Relaxed structures: Pm-3m PrCd(110) on R-3c LaAlO3(10-14)

2 cells of PrCd(110) on 1 of LaAlO3(10-14), with [1-10] along [1-210]; the film is strained by −1.7% and −1.8% in the plane and +2.1% along its normal. The learned potential PET-MAD placed the film on the substrate, for up to three pairs of terminations. DFT then relaxed up to 6 Å on each side of the interface, with the rest of the substrate held and the rest of the film rigid, and the same atoms of each slab alone.

The interface (14 Al, 10 Cd, 14 La, 42 O and 10 Pr atoms), relaxed in r2SCAN+rVV10:
90
Lattice="5.3496 0 0 0 7.5583 0 0 0 44.8" pbc="T T F"
O 4.331 3.742 6.709
O 4.316 7.544 6.753
O 2.484 1.871 7.617
La 5.292 1.87 7.71
O 2.603 5.635 7.676
La 5.268 5.641 7.674
Al 2.841 3.738 7.799
Al 2.821 7.549 7.821
O 1.249 7.492 8.898
O 1.307 3.794 8.975
O 3.935 3.668 9.225
O 3.873 0.053 9.292
O 0.126 1.863 10.434
Al 5.344 3.751 10.415
La 2.647 5.626 10.413
O 5.26 5.645 10.396
Al 0.007 7.535 10.414
La 2.646 1.879 10.46
O 1.434 7.44 11.656
O 4.011 3.67 11.769
O 1.331 3.849 11.759
O 4.123 0.06 11.877
La 0 1.868 13.09
O 2.524 1.868 13.09
Al 2.675 3.758 13.09
La 0 5.647 13.09
O 2.825 5.647 13.09
Al 2.675 7.537 13.09
O 4.087 3.655 14.35
O 1.262 7.434 14.35
O 3.937 0.089 14.5
O 1.413 3.868 14.5
O 0.15 1.875 15.76
La 2.675 1.875 15.76
Al 0 3.765 15.76
La 2.675 5.654 15.76
O 5.199 5.654 15.76
Al 0 7.544 15.76
O 3.937 3.662 17.019
O 1.413 7.441 17.019
O 4.087 0.096 17.17
O 1.262 3.875 17.17
La 0 1.882 18.429
O 2.524 1.882 18.429
Al 2.675 3.772 18.429
La 0 5.662 18.429
O 2.825 5.662 18.429
Al 2.675 7.551 18.429
O 4.106 3.684 19.668
O 1.301 7.461 19.736
O 3.97 0.086 19.799
O 1.433 3.867 19.866
O 0.124 1.887 21.096
La 2.668 1.88 21.085
Al 5.344 3.776 21.108
La 2.673 5.679 21.105
O 5.254 5.664 21.104
Al 5.335 7.556 21.107
O 3.889 3.71 22.294
O 3.998 0.069 22.409
O 1.325 7.507 22.48
O 1.222 3.827 22.587
Al 2.727 0.005 23.733
Al 2.719 3.774 23.714
La 0.035 1.884 23.815
O 2.566 1.891 23.794
La 0.041 5.681 23.839
O 2.683 5.667 23.773
O 4.013 0.023 25.046
O 4.055 3.755 24.972
Pr 3.052 1.896 26.389
Pr 3.056 5.666 26.381
Cd 0.551 3.79 26.8
Cd 0.557 7.551 26.786
Cd 3.153 3.783 29.232
Cd 3.152 7.557 29.235
Pr 0.461 1.889 29.435
Pr 0.461 5.672 29.435
Cd 0.486 0.001 32.181
Pr 3.16 1.891 32.181
Cd 0.486 3.78 32.181
Pr 3.16 5.67 32.181
Pr 0.479 1.887 34.898
Pr 0.479 5.666 34.898
Cd 3.154 0.005 35.265
Cd 3.154 3.785 35.265
Cd 0.487 0.002 37.61
Cd 0.487 3.782 37.61
Pr 3.161 1.895 37.975
Pr 3.161 5.674 37.975

The strained slab of Pm-3m PrCd(110) alone (10 Cd and 10 Pr atoms), relaxed in r2SCAN+rVV10:
20
Lattice="5.3496 0 0 0 7.5583 0 0 0 25.6" pbc="T T F"
Cd 0.481 3.778 7.276
Cd 0.481 7.557 7.276
Pr 3.155 1.888 7.398
Pr 3.155 5.667 7.398
Pr 0.479 1.888 9.984
Pr 0.479 5.667 9.984
Cd 3.153 3.778 10.089
Cd 3.153 7.557 10.089
Pr 3.154 1.888 12.793
Cd 0.479 3.778 12.793
Pr 3.154 5.667 12.793
Cd 0.479 7.557 12.793
Pr 0.472 1.885 15.51
Pr 0.472 5.664 15.51
Cd 3.147 0.003 15.877
Cd 3.147 3.782 15.877
Cd 0.48 0 18.222
Cd 0.48 3.779 18.222
Pr 3.154 1.893 18.587
Pr 3.154 5.672 18.587

The interface (14 Al, 10 Cd, 14 La, 42 O and 10 Pr atoms), relaxed in r2SCAN+rVV10:
90
Lattice="5.3496 0 0 0 7.5583 0 0 0 44.8" pbc="T T F"
O 1.676 3.75 6.712
O 3.669 7.53 6.714
O 0.037 1.844 7.686
La 2.666 1.843 7.662
La 2.683 5.625 7.662
O 5.315 5.625 7.684
Al 0.211 3.741 7.803
Al 5.137 7.52 7.804
O 3.907 3.704 8.813
O 1.441 7.483 8.818
O 4.159 0.001 9.314
O 1.188 3.781 9.312
La 0.007 1.851 10.417
O 2.598 1.855 10.39
Al 2.676 3.744 10.395
O 2.753 5.633 10.39
La 5.341 5.63 10.417
Al 2.672 7.523 10.396
O 4.128 3.674 11.609
O 1.222 7.453 11.61
O 3.88 0.045 11.877
O 1.469 3.824 11.877
O 0.15 1.861 13.071
La 2.675 1.861 13.071
Al 0 3.75 13.071
La 2.675 5.64 13.071
O 5.199 5.64 13.071
Al 0 7.53 13.071
O 3.937 3.647 14.331
O 1.413 7.427 14.331
O 4.087 0.081 14.481
O 1.262 3.861 14.481
La 0 1.868 15.741
O 2.524 1.868 15.741
Al 2.675 3.758 15.741
La 0 5.647 15.741
O 2.825 5.647 15.741
Al 2.675 7.537 15.741
O 4.087 3.655 17
O 1.262 7.434 17
O 3.937 0.089 17.151
O 1.413 3.868 17.151
O 0.15 1.875 18.41
La 2.675 1.875 18.41
Al 0 3.765 18.41
La 2.675 5.654 18.41
O 5.199 5.654 18.41
Al 0 7.544 18.41
O 3.919 3.677 19.65
O 1.431 7.456 19.649
O 4.111 0.078 19.853
O 1.24 3.858 19.852
La 0.007 1.885 21.07
O 2.561 1.882 21.076
Al 2.681 3.772 21.091
O 2.79 5.661 21.076
La 5.343 5.663 21.069
Al 2.669 7.551 21.092
O 4.11 3.704 22.291
O 1.238 7.483 22.291
O 3.887 0.062 22.573
O 1.46 3.842 22.57
O 0.08 1.888 23.706
Al 5.318 3.776 23.667
O 5.268 5.667 23.707
Al 0.031 7.555 23.666
La 2.681 1.911 23.84
La 2.67 5.685 23.84
O 4.128 3.736 25.024
O 1.211 7.515 25.03
Pr 0.004 1.878 26.328
Pr 5.343 5.657 26.328
Cd 2.866 0 26.869
Cd 2.478 3.778 26.867
Cd 5.346 3.771 29.21
Cd 0.007 7.55 29.21
Pr 2.675 1.884 29.459
Pr 2.676 5.661 29.458
Pr 0.002 1.881 32.196
Cd 2.677 3.77 32.196
Pr 0.002 5.66 32.196
Cd 2.677 7.55 32.196
Pr 2.67 1.877 34.913
Pr 2.67 5.657 34.913
Cd 5.345 3.775 35.281
Cd 5.345 7.554 35.281
Cd 2.678 3.772 37.626
Cd 2.678 7.551 37.626
Pr 0.003 1.886 37.99
Pr 0.003 5.665 37.99

The interface (14 Al, 10 Cd, 14 La, 42 O and 10 Pr atoms), relaxed in r2SCAN+rVV10:
90
Lattice="5.3496 0 0 0 7.5583 0 0 0 44.8" pbc="T T F"
O 3.652 3.746 6.709
O 1.693 7.523 6.707
O 0.055 1.879 7.67
La 2.665 1.887 7.674
La 2.684 5.663 7.673
O 5.296 5.656 7.672
Al 5.129 3.759 7.794
Al 0.22 7.539 7.793
O 3.93 0.034 8.851
O 1.417 3.813 8.856
O 4.14 3.696 9.283
O 1.208 7.476 9.282
La 0.002 1.863 10.422
O 2.571 1.865 10.4
Al 2.689 3.753 10.406
O 2.78 5.645 10.398
La 5.347 5.641 10.423
Al 2.66 7.532 10.405
O 4.055 0.058 11.695
O 1.296 3.838 11.697
O 3.959 3.661 11.805
O 1.392 7.439 11.807
O 0.15 1.861 13.08
La 2.675 1.861 13.08
Al 0 3.75 13.08
La 2.675 5.64 13.08
O 5.199 5.64 13.08
Al 0 7.53 13.08
O 3.937 3.647 14.34
O 1.413 7.427 14.34
O 4.087 0.081 14.49
O 1.262 3.861 14.49
La 0 1.868 15.75
O 2.524 1.868 15.75
Al 2.675 3.758 15.75
La 0 5.647 15.75
O 2.825 5.647 15.75
Al 2.675 7.537 15.75
O 4.087 3.655 17.01
O 1.262 7.434 17.01
O 3.937 0.089 17.16
O 1.413 3.868 17.16
O 0.15 1.875 18.42
La 2.675 1.875 18.42
Al 0 3.765 18.42
La 2.675 5.654 18.42
O 5.199 5.654 18.42
Al 0 7.544 18.42
O 3.976 3.665 19.725
O 1.374 7.444 19.724
O 4.057 0.09 19.794
O 1.292 3.869 19.796
La 0.001 1.88 21.086
O 2.539 1.877 21.081
Al 2.665 3.767 21.095
O 2.81 5.655 21.08
La 5.349 5.659 21.086
Al 2.684 7.546 21.094
O 3.979 0.076 22.431
O 4.018 3.683 22.446
O 1.372 3.856 22.434
O 1.33 7.462 22.445
O 0.103 1.876 23.713
Al 0.041 3.77 23.688
O 5.247 5.656 23.714
Al 5.307 7.549 23.688
La 2.681 1.863 23.824
La 2.669 5.647 23.824
O 4.2 0.042 25.116
O 1.135 3.82 25.125
Pr 0.004 1.901 26.337
Pr 5.336 5.68 26.337
Cd 2.858 3.773 26.865
Cd 2.479 7.552 26.859
Cd 5.345 0.002 29.236
Cd 0.003 3.78 29.236
Pr 2.672 1.887 29.463
Pr 2.674 5.67 29.463
Cd 2.67 0 32.205
Pr 5.344 1.889 32.205
Cd 2.67 3.779 32.205
Pr 5.344 5.668 32.205
Pr 2.663 1.886 34.921
Pr 2.663 5.665 34.921
Cd 5.338 0.004 35.289
Cd 5.338 3.783 35.289
Cd 2.671 0.001 37.634
Cd 2.671 3.78 37.634
Pr 5.345 1.894 37.998
Pr 5.345 5.673 37.998
